Relaxed structures: Fm-3m PbF2(110) on C2/m SrBi2O4(100)

1 cell of PbF2(110) on 1 of SrBi2O4(100), with [1-10] along [010]; the film is strained by +4.1% and +2.4% in the plane and −3.4% along its normal. The learned potential PET-MAD placed the film on the substrate, for up to three pairs of terminations. DFT then relaxed up to 6 Å on each side of the interface, with the rest of the substrate held and the rest of the film rigid, and the same atoms of each slab alone.

The interface (8 Bi, 18 F, 16 O, 9 Pb and 4 Sr atoms), relaxed in r2SCAN+rVV10:
55
Lattice="4.3374 0 0 0 6.0357 0 0 0 48" pbc="T T F"
Bi 2.169 3.102 6.64
O 0.003 3.734 6.938
O 2.171 5.21 6.984
Bi 4.337 5.894 7.065
O 2.171 2.382 8.534
O 0.001 5.843 9.079
Sr 0.001 3.428 9.698
Sr 2.17 0.557 10.22
O 2.169 4.189 10.848
O 0 1.597 11.388
Bi 2.169 4.112 12.863
O 2.169 0.244 13.015
O 0 4.797 13.009
Bi 0 0.891 13.302
Bi 0 3.786 16.191
O 2.169 4.433 16.477
O 0 5.916 16.484
Bi 2.169 0.565 16.63
O 0 3.08 18.105
O 2.169 0.492 18.642
Sr 2.171 4.108 19.246
Sr 0 1.253 19.809
O 0.004 4.877 20.4
O 2.168 2.296 21
Bi 0.009 4.809 22.415
O 0.007 0.933 22.468
O 2.179 5.454 22.74
Bi 2.163 1.568 22.9
F 0.227 2.982 25.423
F 0.222 5.794 25.407
Pb 2.222 4.427 25.45
Pb 0.163 1.405 27.232
F 2.326 2.853 27.309
F 2.324 5.907 27.276
F 0.173 2.937 29.354
Pb 2.343 4.395 29.38
F 0.173 5.842 29.369
Pb 0.175 1.374 31.344
F 2.341 2.845 31.342
F 2.343 5.94 31.345
F 0.175 2.922 33.357
Pb 2.343 4.392 33.356
F 0.173 5.863 33.355
Pb 0.175 1.374 35.369
F 2.341 2.845 35.367
F 2.343 5.94 35.37
F 0.179 2.935 37.369
Pb 2.337 4.393 37.351
F 0.173 5.843 37.365
Pb 0.147 1.372 39.529
F 2.324 2.93 39.499
F 2.324 5.858 39.493
F 0.228 2.996 41.283
Pb 2.159 4.389 41.333
F 0.219 5.765 41.264

The strained slab of Fm-3m PbF2(110) alone (18 F and 9 Pb atoms), relaxed in r2SCAN+rVV10:
27
Lattice="4.3374 0 0 0 6.0357 0 0 0 30.24" pbc="T T F"
F 0.231 2.997 7.229
Pb 2.168 4.386 7.178
F 0.226 5.766 7.237
Pb 0.154 1.37 8.971
F 2.322 2.921 8.994
F 2.324 5.86 8.991
F 0.175 2.941 11.122
Pb 2.346 4.392 11.14
F 0.174 5.841 11.122
Pb 0.177 1.371 13.107
F 2.344 2.843 13.106
F 2.346 5.937 13.108
F 0.177 2.92 15.12
Pb 2.346 4.389 15.12
F 0.175 5.861 15.118
Pb 0.177 1.371 17.132
F 2.344 2.843 17.13
F 2.346 5.937 17.133
F 0.181 2.933 19.132
Pb 2.339 4.39 19.114
F 0.176 5.841 19.128
Pb 0.15 1.37 21.292
F 2.327 2.928 21.262
F 2.326 5.855 21.256
F 0.23 2.993 23.046
F 0.222 5.763 23.027
Pb 2.161 4.387 23.096
